Relaxed structures from a DFT study of an adlayer of Cp on Si-terminated ZrSi2(021) (axes c < a < b)

They can include metastable forms and reference structures, such as a clean host or a free molecule. Learned potentials proposed many of the starting structures, and made any amorphous part.

A slab (C5H5Si60Zr30), relaxed in rev-vdW-DF2 with the first 50 atoms held:
100
Lattice="12.395 0 0 -1.3933 12.3164 0 0 0 27.5" pbc="T T F"
Si 7.082 2.377 6
Si 4.324 4.841 6
Si 1.566 7.304 6
Si 11.204 9.767 6
Si 8.446 12.23 6
Si 2.045 2.289 6.352
Si 11.682 4.753 6.352
Si 8.925 7.216 6.352
Si 6.167 9.679 6.352
Si 3.409 12.143 6.352
Zr 0.223 0.25 7.045
Zr 9.861 2.713 7.045
Zr 7.103 5.177 7.045
Zr 4.345 7.64 7.045
Zr 1.588 10.103 7.045
Zr 7.454 0.019 7.301
Zr 4.696 2.482 7.301
Zr 1.939 4.946 7.301
Zr -0.819 7.409 7.301
Zr 8.818 9.872 7.301
Si 2.875 0.443 7.993
Si 0.117 2.906 7.993
Si 9.754 5.369 7.993
Si 6.997 7.833 7.993
Si 4.239 10.296 7.993
Si 10.233 0.355 8.345
Si 7.476 2.818 8.345
Si 4.718 5.282 8.345
Si 1.96 7.745 8.345
Si -0.797 10.208 8.345
Si 5.992 1.158 9.291
Si 3.235 3.621 9.291
Si 0.477 6.085 9.291
Si 10.114 8.548 9.291
Si 7.357 11.011 9.291
Si 0.956 1.07 9.642
Si 10.593 3.533 9.642
Si 7.835 5.997 9.642
Si 5.078 8.46 9.642
Si 2.32 10.923 9.642
Zr 8.771 1.494 10.335
Zr 6.014 3.957 10.335
Zr 3.256 6.421 10.335
Zr 0.499 8.884 10.335
Zr 10.136 11.347 10.335
Zr 3.607 1.263 10.591
Zr 0.849 3.726 10.591
Zr 10.487 6.189 10.591
Zr 7.729 8.653 10.591
Zr 4.971 11.116 10.591
Si 11.431 1.694 11.27
Si 8.683 4.157 11.263
Si 5.924 6.632 11.301
Si 3.155 9.097 11.263
Si 0.397 11.55 11.269
Si 6.406 1.61 11.648
Si 3.62 4.053 11.634
Si 0.881 6.546 11.649
Si 10.522 9.009 11.656
Si 7.767 11.466 11.656
Si 2.169 2.43 12.597
Si 11.808 4.9 12.586
Si 9.057 7.368 12.6
Si 6.298 9.819 12.588
Si 3.54 12.283 12.586
Si 9.472 2.276 13.013
Si 6.742 4.733 13.043
Si 1.193 9.685 12.995
Si 10.837 12.135 13.005
Si 3.943 7.229 13.094
Zr 7.628 0.218 13.635
Zr 4.871 2.642 13.609
Zr 2.07 5.132 13.609
Zr -0.633 7.609 13.635
Zr 8.995 10.072 13.646
Zr 2.518 0.054 13.867
Zr -0.236 2.509 13.866
Zr 9.413 4.973 13.856
Zr 6.672 7.455 13.943
Zr 3.882 9.914 13.864
Si 4.767 5.329 14.399
Si 10.391 0.52 14.531
Si 7.647 2.961 14.545
Si 2.055 7.962 14.536
Si -0.648 10.386 14.53
Si 5.098 0.165 14.921
Si 2.354 2.643 14.932
Si -0.411 5.085 14.922
Si 9.289 7.562 14.925
Si 6.465 10.059 14.908
H 7.298 5.649 16.297
C 5.035 5.461 16.365
C 6.344 6.155 16.422
H 4.99 4.423 16.723
C 4.08 6.427 16.927
C 6.136 7.437 16.906
H 3.014 6.235 17.048
H 6.918 8.161 17.124
C 4.733 7.598 17.205
H 4.274 8.514 17.574

A slab (C5H5Si60Zr30), relaxed in rev-vdW-DF2 with the first 50 atoms held:
100
Lattice="12.395 0 0 -1.3933 12.3164 0 0 0 27.5" pbc="T T F"
Si 7.082 2.377 6
Si 4.324 4.841 6
Si 1.566 7.304 6
Si 11.204 9.767 6
Si 8.446 12.23 6
Si 2.045 2.289 6.352
Si 11.682 4.753 6.352
Si 8.925 7.216 6.352
Si 6.167 9.679 6.352
Si 3.409 12.143 6.352
Zr 0.223 0.25 7.045
Zr 9.861 2.713 7.045
Zr 7.103 5.177 7.045
Zr 4.345 7.64 7.045
Zr 1.588 10.103 7.045
Zr 7.454 0.019 7.301
Zr 4.696 2.482 7.301
Zr 1.939 4.946 7.301
Zr -0.819 7.409 7.301
Zr 8.818 9.872 7.301
Si 2.875 0.443 7.993
Si 0.117 2.906 7.993
Si 9.754 5.369 7.993
Si 6.997 7.833 7.993
Si 4.239 10.296 7.993
Si 10.233 0.355 8.345
Si 7.476 2.818 8.345
Si 4.718 5.282 8.345
Si 1.96 7.745 8.345
Si -0.797 10.208 8.345
Si 5.992 1.158 9.291
Si 3.235 3.621 9.291
Si 0.477 6.085 9.291
Si 10.114 8.548 9.291
Si 7.357 11.011 9.291
Si 0.956 1.07 9.642
Si 10.593 3.533 9.642
Si 7.835 5.997 9.642
Si 5.078 8.46 9.642
Si 2.32 10.923 9.642
Zr 8.771 1.494 10.335
Zr 6.014 3.957 10.335
Zr 3.256 6.421 10.335
Zr 0.499 8.884 10.335
Zr 10.136 11.347 10.335
Zr 3.607 1.263 10.591
Zr 0.849 3.726 10.591
Zr 10.487 6.189 10.591
Zr 7.729 8.653 10.591
Zr 4.971 11.116 10.591
Si 11.438 1.701 11.268
Si 8.671 4.163 11.269
Si 5.916 6.623 11.277
Si 3.163 9.084 11.268
Si 0.404 11.556 11.268
Si 10.501 8.981 11.638
Si 7.743 11.444 11.638
Si 6.402 1.622 11.655
Si 3.656 4.093 11.658
Si 0.892 6.543 11.655
Si 2.195 2.457 12.579
Si 11.82 4.9 12.587
Si 9.054 7.352 12.6
Si 6.288 9.823 12.599
Si 3.54 12.296 12.587
Si 9.448 2.349 12.992
Si 6.72 4.745 13.022
Si 3.959 7.211 13.022
Si 1.27 9.652 12.995
Si 10.858 12.155 12.994
Zr 7.617 0.225 13.633
Zr 4.884 2.689 13.639
Zr 2.123 5.155 13.64
Zr -0.633 7.594 13.634
Zr 8.977 10.05 13.649
Zr 2.533 0.079 13.829
Zr -0.207 2.524 13.83
Zr 9.414 4.974 13.865
Zr 6.652 7.447 13.881
Zr 3.883 9.913 13.864
Si 10.327 0.474 14.397
Si -0.689 10.316 14.397
Si 4.874 5.457 14.535
Si 7.63 2.993 14.556
Si 2.116 7.918 14.557
Si 5.099 0.173 14.922
Si 2.366 2.648 14.903
Si -0.402 5.086 14.922
Si 9.249 7.531 14.936
Si 6.441 10.037 14.935
C 9.837 11.043 16.095
C 10.892 0.144 16.332
H 9.108 10.238 16.257
C -1.113 10.847 16.326
C 12.147 0.748 16.828
C -0.636 12.154 16.826
H 9.96 0.361 16.873
H -0.808 9.94 16.869
H 1.789 0.029 17.129
H -0.16 1.792 17.134

A slab (C5H5Si60Zr30), relaxed in rev-vdW-DF2 with the first 50 atoms held:
100
Lattice="12.395 0 0 -1.3933 12.3164 0 0 0 27.5" pbc="T T F"
Si 7.082 2.377 6
Si 4.324 4.841 6
Si 1.566 7.304 6
Si 11.204 9.767 6
Si 8.446 12.23 6
Si 2.045 2.289 6.352
Si 11.682 4.753 6.352
Si 8.925 7.216 6.352
Si 6.167 9.679 6.352
Si 3.409 12.143 6.352
Zr 0.223 0.25 7.045
Zr 9.861 2.713 7.045
Zr 7.103 5.177 7.045
Zr 4.345 7.64 7.045
Zr 1.588 10.103 7.045
Zr 7.454 0.019 7.301
Zr 4.696 2.482 7.301
Zr 1.939 4.946 7.301
Zr -0.819 7.409 7.301
Zr 8.818 9.872 7.301
Si 2.875 0.443 7.993
Si 0.117 2.906 7.993
Si 9.754 5.369 7.993
Si 6.997 7.833 7.993
Si 4.239 10.296 7.993
Si 10.233 0.355 8.345
Si 7.476 2.818 8.345
Si 4.718 5.282 8.345
Si 1.96 7.745 8.345
Si -0.797 10.208 8.345
Si 5.992 1.158 9.291
Si 3.235 3.621 9.291
Si 0.477 6.085 9.291
Si 10.114 8.548 9.291
Si 7.357 11.011 9.291
Si 0.956 1.07 9.642
Si 10.593 3.533 9.642
Si 7.835 5.997 9.642
Si 5.078 8.46 9.642
Si 2.32 10.923 9.642
Zr 8.771 1.494 10.335
Zr 6.014 3.957 10.335
Zr 3.256 6.421 10.335
Zr 0.499 8.884 10.335
Zr 10.136 11.347 10.335
Zr 3.607 1.263 10.591
Zr 0.849 3.726 10.591
Zr 10.487 6.189 10.591
Zr 7.729 8.653 10.591
Zr 4.971 11.116 10.591
Si 11.426 1.708 11.257
Si 8.668 4.164 11.265
Si 5.921 6.618 11.265
Si 3.17 9.082 11.257
Si 0.404 11.554 11.264
Si 10.507 8.987 11.65
Si 6.407 1.626 11.663
Si 3.653 4.086 11.663
Si 0.889 6.548 11.665
Si 7.77 11.472 11.665
Si 2.186 2.452 12.591
Si 11.822 4.908 12.598
Si 9.053 7.36 12.583
Si 6.305 9.836 12.598
Si 3.555 12.301 12.591
Si 9.464 2.308 12.978
Si 6.72 4.748 13.008
Si 3.986 7.2 12.979
Si 1.248 9.648 13.031
Si 10.811 12.178 13.032
Zr 7.632 0.222 13.655
Zr 4.878 2.685 13.656
Zr 2.12 5.146 13.655
Zr -0.646 7.593 13.667
Zr 8.981 10.065 13.667
Zr 2.538 0.067 13.8
Zr -0.234 2.521 13.861
Zr 9.407 4.978 13.864
Zr 6.646 7.444 13.864
Zr 3.896 9.904 13.861
Si -0.7 10.317 14.368
Si 10.32 0.602 14.514
Si 7.624 2.995 14.526
Si 4.877 5.45 14.526
Si 2.195 7.86 14.516
Si 5.09 0.159 14.93
Si 2.343 2.612 14.93
Si -0.41 5.086 14.937
Si 9.217 7.543 14.914
Si 6.464 10.017 14.937
C -0.417 10.63 16.331
H 0.308 11.431 16.538
H 0.897 8.81 16.681
C -0.097 9.249 16.738
C 10.569 10.816 16.73
H 10.037 11.764 16.668
C 11.159 8.665 17.258
C 10.096 9.628 17.252
H 11.084 7.642 17.624
H 9.084 9.455 17.614

A slab (C5H5Si60Zr30), relaxed in rev-vdW-DF2 with the first 50 atoms held:
100
Lattice="12.395 0 0 -1.3933 12.3164 0 0 0 27.5" pbc="T T F"
Si 7.082 2.377 6
Si 4.324 4.841 6
Si 1.566 7.304 6
Si 11.204 9.767 6
Si 8.446 12.23 6
Si 2.045 2.289 6.352
Si 11.682 4.753 6.352
Si 8.925 7.216 6.352
Si 6.167 9.679 6.352
Si 3.409 12.143 6.352
Zr 0.223 0.25 7.045
Zr 9.861 2.713 7.045
Zr 7.103 5.177 7.045
Zr 4.345 7.64 7.045
Zr 1.588 10.103 7.045
Zr 7.454 0.019 7.301
Zr 4.696 2.482 7.301
Zr 1.939 4.946 7.301
Zr -0.819 7.409 7.301
Zr 8.818 9.872 7.301
Si 2.875 0.443 7.993
Si 0.117 2.906 7.993
Si 9.754 5.369 7.993
Si 6.997 7.833 7.993
Si 4.239 10.296 7.993
Si 10.233 0.355 8.345
Si 7.476 2.818 8.345
Si 4.718 5.282 8.345
Si 1.96 7.745 8.345
Si -0.797 10.208 8.345
Si 5.992 1.158 9.291
Si 3.235 3.621 9.291
Si 0.477 6.085 9.291
Si 10.114 8.548 9.291
Si 7.357 11.011 9.291
Si 0.956 1.07 9.642
Si 10.593 3.533 9.642
Si 7.835 5.997 9.642
Si 5.078 8.46 9.642
Si 2.32 10.923 9.642
Zr 8.771 1.494 10.335
Zr 6.014 3.957 10.335
Zr 3.256 6.421 10.335
Zr 0.499 8.884 10.335
Zr 10.136 11.347 10.335
Zr 3.607 1.263 10.591
Zr 0.849 3.726 10.591
Zr 10.487 6.189 10.591
Zr 7.729 8.653 10.591
Zr 4.971 11.116 10.591
Si 11.439 1.705 11.301
Si 8.67 4.169 11.263
Si 5.913 6.622 11.27
Si 3.159 9.083 11.269
Si 0.412 11.547 11.263
Si 6.395 1.62 11.648
Si 10.528 9.001 11.649
Si 7.743 11.443 11.634
Si 3.64 4.08 11.656
Si 0.889 6.541 11.656
Si 2.169 2.435 12.588
Si 11.818 4.901 12.6
Si 9.057 7.357 12.586
Si 6.293 9.818 12.597
Si 3.534 12.288 12.585
Si 9.46 2.304 13.044
Si 6.712 4.741 13.013
Si 3.96 7.206 13.005
Si 1.217 9.664 12.995
Si 10.862 12.12 13.094
Zr 7.593 0.211 13.609
Zr 4.875 2.678 13.635
Zr 2.118 5.143 13.646
Zr -0.641 7.616 13.635
Zr 8.989 10.024 13.609
Zr 2.535 0.045 13.864
Zr -0.222 2.541 13.944
Zr 9.398 4.985 13.856
Zr 6.642 7.437 13.866
Zr 3.893 9.898 13.867
Si 10.275 0.408 14.4
Si 7.598 3.004 14.545
Si 4.864 5.457 14.531
Si 2.12 7.913 14.53
Si -0.592 10.327 14.536
Si 5.106 0.158 14.921
Si 2.389 2.628 14.909
Si -0.41 5.154 14.925
Si 9.221 7.553 14.922
Si 6.483 10.026 14.932
H 10.302 2.956 16.296
C 10.377 0.686 16.365
C 10.915 2.067 16.422
H 9.353 0.52 16.725
C -0.182 2.01 16.904
C 10.056 12.166 16.927
H 9.989 11.086 17.049
H 0.447 2.871 17.121
C 0.141 0.635 17.204
H 1.104 0.286 17.573

A slab (C5H5Si60Zr30), relaxed in rev-vdW-DF2 with the first 50 atoms held:
100
Lattice="12.395 0 0 -1.3933 12.3164 0 0 0 27.5" pbc="T T F"
Si 7.082 2.377 6
Si 4.324 4.841 6
Si 1.566 7.304 6
Si 11.204 9.767 6
Si 8.446 12.23 6
Si 2.045 2.289 6.352
Si 11.682 4.753 6.352
Si 8.925 7.216 6.352
Si 6.167 9.679 6.352
Si 3.409 12.143 6.352
Zr 0.223 0.25 7.045
Zr 9.861 2.713 7.045
Zr 7.103 5.177 7.045
Zr 4.345 7.64 7.045
Zr 1.588 10.103 7.045
Zr 7.454 0.019 7.301
Zr 4.696 2.482 7.301
Zr 1.939 4.946 7.301
Zr -0.819 7.409 7.301
Zr 8.818 9.872 7.301
Si 2.875 0.443 7.993
Si 0.117 2.906 7.993
Si 9.754 5.369 7.993
Si 6.997 7.833 7.993
Si 4.239 10.296 7.993
Si 10.233 0.355 8.345
Si 7.476 2.818 8.345
Si 4.718 5.282 8.345
Si 1.96 7.745 8.345
Si -0.797 10.208 8.345
Si 5.992 1.158 9.291
Si 3.235 3.621 9.291
Si 0.477 6.085 9.291
Si 10.114 8.548 9.291
Si 7.357 11.011 9.291
Si 0.956 1.07 9.642
Si 10.593 3.533 9.642
Si 7.835 5.997 9.642
Si 5.078 8.46 9.642
Si 2.32 10.923 9.642
Zr 8.771 1.494 10.335
Zr 6.014 3.957 10.335
Zr 3.256 6.421 10.335
Zr 0.499 8.884 10.335
Zr 10.136 11.347 10.335
Zr 3.607 1.263 10.591
Zr 0.849 3.726 10.591
Zr 10.487 6.189 10.591
Zr 7.729 8.653 10.591
Zr 4.971 11.116 10.591
Si 11.431 1.694 11.27
Si 8.683 4.157 11.263
Si 5.924 6.632 11.302
Si 3.155 9.097 11.263
Si 0.397 11.55 11.269
Si 6.406 1.61 11.648
Si 3.62 4.054 11.634
Si 0.881 6.546 11.648
Si 10.522 9.009 11.655
Si 7.767 11.466 11.656
Si 2.169 2.431 12.597
Si 11.808 4.9 12.586
Si 9.058 7.368 12.599
Si 6.298 9.818 12.589
Si 3.54 12.283 12.585
Si 9.473 2.275 13.013
Si 6.74 4.734 13.044
Si 1.194 9.685 12.995
Si 10.837 12.135 13.005
Si 3.944 7.229 13.093
Zr 7.628 0.218 13.634
Zr 4.872 2.643 13.611
Zr 2.07 5.132 13.609
Zr -0.632 7.609 13.634
Zr 8.996 10.073 13.645
Zr 2.519 0.055 13.867
Zr -0.236 2.51 13.866
Zr 9.413 4.972 13.856
Zr 6.674 7.454 13.944
Zr 3.883 9.914 13.864
Si 4.764 5.332 14.404
Si 10.392 0.52 14.531
Si 7.646 2.96 14.544
Si 2.057 7.961 14.536
Si -0.648 10.386 14.529
Si 5.099 0.166 14.921
Si 2.354 2.643 14.932
Si -0.411 5.086 14.922
Si 9.293 7.562 14.923
Si 6.467 10.059 14.909
H 7.294 5.588 16.278
C 5.027 5.476 16.37
C 6.359 6.127 16.412
H 4.949 4.444 16.739
C 4.109 6.48 16.93
C 6.199 7.419 16.884
H 3.039 6.326 17.061
H 7.007 8.117 17.092
C 4.804 7.629 17.195
H 4.38 8.563 17.56

A slab (C10H10Si60Zr30), relaxed in rev-vdW-DF2 with the first 50 atoms held:
110
Lattice="12.395 0 0 -1.3933 12.3164 0 0 0 27.5" pbc="T T F"
Si 7.082 2.377 6
Si 4.324 4.841 6
Si 1.566 7.304 6
Si 11.204 9.767 6
Si 8.446 12.23 6
Si 2.045 2.289 6.352
Si 11.682 4.753 6.352
Si 8.925 7.216 6.352
Si 6.167 9.679 6.352
Si 3.409 12.143 6.352
Zr 0.223 0.25 7.045
Zr 9.861 2.713 7.045
Zr 7.103 5.177 7.045
Zr 4.345 7.64 7.045
Zr 1.588 10.103 7.045
Zr 7.454 0.019 7.301
Zr 4.696 2.482 7.301
Zr 1.939 4.946 7.301
Zr -0.819 7.409 7.301
Zr 8.818 9.872 7.301
Si 2.875 0.443 7.993
Si 0.117 2.906 7.993
Si 9.754 5.369 7.993
Si 6.997 7.833 7.993
Si 4.239 10.296 7.993
Si 10.233 0.355 8.345
Si 7.476 2.818 8.345
Si 4.718 5.282 8.345
Si 1.96 7.745 8.345
Si -0.797 10.208 8.345
Si 5.992 1.158 9.291
Si 3.235 3.621 9.291
Si 0.477 6.085 9.291
Si 10.114 8.548 9.291
Si 7.357 11.011 9.291
Si 0.956 1.07 9.642
Si 10.593 3.533 9.642
Si 7.835 5.997 9.642
Si 5.078 8.46 9.642
Si 2.32 10.923 9.642
Zr 8.771 1.494 10.335
Zr 6.014 3.957 10.335
Zr 3.256 6.421 10.335
Zr 0.499 8.884 10.335
Zr 10.136 11.347 10.335
Zr 3.607 1.263 10.591
Zr 0.849 3.726 10.591
Zr 10.487 6.189 10.591
Zr 7.729 8.653 10.591
Zr 4.971 11.116 10.591
Si 11.437 1.695 11.263
Si 8.682 4.166 11.302
Si 5.921 6.632 11.258
Si 3.163 9.096 11.302
Si 0.398 11.559 11.264
Si 6.374 1.58 11.628
Si 3.637 4.07 11.633
Si 0.854 6.514 11.627
Si 10.513 9 11.641
Si 7.762 11.459 11.64
Si 2.159 2.418 12.573
Si 11.798 4.888 12.599
Si 9.039 7.343 12.576
Si 6.288 9.812 12.586
Si 3.525 12.265 12.59
Si 9.492 2.265 13.038
Si 3.971 7.203 13.028
Si 10.824 12.136 12.995
Si 6.694 4.756 13.087
Si 1.179 9.687 13.086
Zr 7.626 0.175 13.604
Zr 4.823 2.667 13.591
Zr 2.12 5.104 13.591
Zr -0.694 7.594 13.603
Zr 8.998 10.069 13.616
Zr 2.512 0.053 13.859
Zr -0.232 2.509 13.853
Zr 9.425 4.982 13.938
Zr 6.645 7.441 13.851
Zr 3.905 9.918 13.939
Si 7.517 2.861 14.4
Si 1.997 7.792 14.4
Si 10.399 0.498 14.543
Si 4.829 5.454 14.546
Si -0.701 10.415 14.538
Si 5.111 0.222 14.908
Si 2.342 2.623 14.907
Si -0.337 5.117 14.921
Si 9.222 7.59 14.895
Si 6.527 10.025 14.908
H 10.069 3.122 16.258
H 4.534 8.057 16.261
C 7.803 2.995 16.365
C 9.131 3.654 16.401
C 2.269 7.938 16.366
C 3.599 8.593 16.404
H 7.735 1.959 16.724
H 2.196 6.904 16.73
C 6.883 3.987 16.94
C 8.965 4.943 16.883
C 1.35 8.938 16.931
C 3.436 9.885 16.878
H 5.813 3.827 17.07
H 9.77 5.648 17.081
H 0.28 8.783 17.058
H 4.243 10.587 17.078
C 7.572 5.14 17.206
C 2.042 10.09 17.193
H 7.144 6.071 17.576
H 1.614 11.024 17.555

A slab (C10H10Si60Zr30), relaxed in rev-vdW-DF2 with the first 50 atoms held:
110
Lattice="12.395 0 0 -1.3933 12.3164 0 0 0 27.5" pbc="T T F"
Si 7.082 2.377 6
Si 4.324 4.841 6
Si 1.566 7.304 6
Si 11.204 9.767 6
Si 8.446 12.23 6
Si 2.045 2.289 6.352
Si 11.682 4.753 6.352
Si 8.925 7.216 6.352
Si 6.167 9.679 6.352
Si 3.409 12.143 6.352
Zr 0.223 0.25 7.045
Zr 9.861 2.713 7.045
Zr 7.103 5.177 7.045
Zr 4.345 7.64 7.045
Zr 1.588 10.103 7.045
Zr 7.454 0.019 7.301
Zr 4.696 2.482 7.301
Zr 1.939 4.946 7.301
Zr -0.819 7.409 7.301
Zr 8.818 9.872 7.301
Si 2.875 0.443 7.993
Si 0.117 2.906 7.993
Si 9.754 5.369 7.993
Si 6.997 7.833 7.993
Si 4.239 10.296 7.993
Si 10.233 0.355 8.345
Si 7.476 2.818 8.345
Si 4.718 5.282 8.345
Si 1.96 7.745 8.345
Si -0.797 10.208 8.345
Si 5.992 1.158 9.291
Si 3.235 3.621 9.291
Si 0.477 6.085 9.291
Si 10.114 8.548 9.291
Si 7.357 11.011 9.291
Si 0.956 1.07 9.642
Si 10.593 3.533 9.642
Si 7.835 5.997 9.642
Si 5.078 8.46 9.642
Si 2.32 10.923 9.642
Zr 8.771 1.494 10.335
Zr 6.014 3.957 10.335
Zr 3.256 6.421 10.335
Zr 0.499 8.884 10.335
Zr 10.136 11.347 10.335
Zr 3.607 1.263 10.591
Zr 0.849 3.726 10.591
Zr 10.487 6.189 10.591
Zr 7.729 8.653 10.591
Zr 4.971 11.116 10.591
Si 11.44 1.703 11.302
Si 8.679 4.166 11.257
Si 5.921 6.632 11.302
Si 3.156 9.095 11.263
Si 0.409 11.549 11.263
Si 6.393 1.606 11.633
Si 3.611 4.048 11.628
Si 0.878 6.539 11.641
Si 10.521 8.998 11.641
Si 7.739 11.433 11.628
Si 2.152 2.42 12.589
Si 11.802 4.891 12.586
Si 9.048 7.35 12.586
Si 6.285 9.8 12.589
Si 3.523 12.27 12.573
Si 9.454 2.293 13.041
Si 6.731 4.725 13.041
Si 1.204 9.673 12.979
Si 3.94 7.223 13.086
Si 10.856 12.117 13.086
Zr 7.589 0.208 13.594
Zr 4.869 2.637 13.594
Zr 2.067 5.13 13.603
Zr -0.635 7.615 13.616
Zr 8.987 10.02 13.603
Zr 9.404 4.977 13.843
Zr 2.527 0.047 13.861
Zr -0.229 2.534 13.935
Zr 6.666 7.448 13.935
Zr 3.884 9.906 13.861
Si 10.275 0.399 14.4
Si 4.757 5.328 14.4
Si 2.06 7.956 14.535
Si -0.599 10.331 14.535
Si 7.609 2.968 14.552
Si 5.101 0.16 14.906
Si 2.396 2.648 14.906
Si -0.412 5.151 14.909
Si 9.287 7.56 14.909
Si 6.484 10.069 14.906
H 10.235 2.947 16.263
H 7.294 5.577 16.264
C 10.391 0.683 16.367
C 10.88 2.082 16.404
C 5.027 5.475 16.366
C 6.362 6.12 16.405
H 9.374 0.484 16.734
H 4.946 4.442 16.733
C -0.212 2.077 16.875
C 4.115 6.483 16.93
C 6.209 7.414 16.875
C 10.103 12.208 16.93
H 0.387 2.964 17.074
H 3.044 6.338 17.057
H 7.022 8.11 17.075
H 10.08 11.127 17.058
C 0.161 0.718 17.19
C 4.816 7.63 17.191
H 1.141 0.408 17.55
H 4.396 8.568 17.55

A slab (C10H10Si60Zr30), relaxed in rev-vdW-DF2 with the first 50 atoms held:
110
Lattice="12.395 0 0 -1.3933 12.3164 0 0 0 27.5" pbc="T T F"
Si 7.082 2.377 6
Si 4.324 4.841 6
Si 1.566 7.304 6
Si 11.204 9.767 6
Si 8.446 12.23 6
Si 2.045 2.289 6.352
Si 11.682 4.753 6.352
Si 8.925 7.216 6.352
Si 6.167 9.679 6.352
Si 3.409 12.143 6.352
Zr 0.223 0.25 7.045
Zr 9.861 2.713 7.045
Zr 7.103 5.177 7.045
Zr 4.345 7.64 7.045
Zr 1.588 10.103 7.045
Zr 7.454 0.019 7.301
Zr 4.696 2.482 7.301
Zr 1.939 4.946 7.301
Zr -0.819 7.409 7.301
Zr 8.818 9.872 7.301
Si 2.875 0.443 7.993
Si 0.117 2.906 7.993
Si 9.754 5.369 7.993
Si 6.997 7.833 7.993
Si 4.239 10.296 7.993
Si 10.233 0.355 8.345
Si 7.476 2.818 8.345
Si 4.718 5.282 8.345
Si 1.96 7.745 8.345
Si -0.797 10.208 8.345
Si 5.992 1.158 9.291
Si 3.235 3.621 9.291
Si 0.477 6.085 9.291
Si 10.114 8.548 9.291
Si 7.357 11.011 9.291
Si 0.956 1.07 9.642
Si 10.593 3.533 9.642
Si 7.835 5.997 9.642
Si 5.078 8.46 9.642
Si 2.32 10.923 9.642
Zr 8.771 1.494 10.335
Zr 6.014 3.957 10.335
Zr 3.256 6.421 10.335
Zr 0.499 8.884 10.335
Zr 10.136 11.347 10.335
Zr 3.607 1.263 10.591
Zr 0.849 3.726 10.591
Zr 10.487 6.189 10.591
Zr 7.729 8.653 10.591
Zr 4.971 11.116 10.591
Si 11.439 1.705 11.258
Si 8.679 4.169 11.302
Si 5.913 6.629 11.264
Si 3.165 9.084 11.264
Si 0.41 11.556 11.302
Si 6.37 1.587 11.627
Si 3.632 4.072 11.642
Si 0.881 6.53 11.641
Si 10.498 8.972 11.627
Si 7.759 11.462 11.632
Si 2.159 2.415 12.576
Si 11.794 4.88 12.576
Si 9.044 7.349 12.599
Si 6.283 9.809 12.573
Si 3.527 12.277 12.6
Si 6.698 4.76 13.04
Si 3.946 7.194 13.011
Si 1.22 9.653 13.039
Si 9.486 2.277 13.07
Si 10.833 12.146 13.071
Zr 7.632 0.169 13.589
Zr 4.831 2.673 13.606
Zr 2.11 5.138 13.617
Zr -0.645 7.564 13.604
Zr 8.947 10.067 13.588
Zr 2.553 0.054 13.941
Zr -0.234 2.513 13.86
Zr 9.404 5.008 13.941
Zr 6.634 7.441 13.851
Zr 3.891 9.891 13.851
Si 7.516 2.864 14.404
Si -0.755 10.252 14.4
Si 10.368 0.507 14.533
Si 4.839 5.46 14.545
Si 2.124 7.886 14.546
Si 5.186 0.183 14.921
Si 2.344 2.661 14.895
Si -0.377 5.093 14.895
Si 9.236 7.64 14.92
Si 6.464 10.011 14.908
H 7.453 5.424 16.246
H 1.794 10.508 16.256
C 7.631 3.162 16.37
C 8.106 4.567 16.397
C -0.472 10.387 16.366
C 0.858 11.042 16.402
H 6.616 2.956 16.737
H -0.543 9.351 16.724
C 2.091 0.013 16.889
C 9.405 4.581 16.878
C 11.007 11.38 16.947
C 8.74 2.388 16.951
H 2.898 0.715 17.089
H 8.723 1.308 17.091
H 9.995 5.475 17.071
H 9.938 11.221 17.08
C 0.7 0.213 17.216
C 9.787 3.229 17.213
H 0.278 1.143 17.593
H 10.766 2.936 17.59
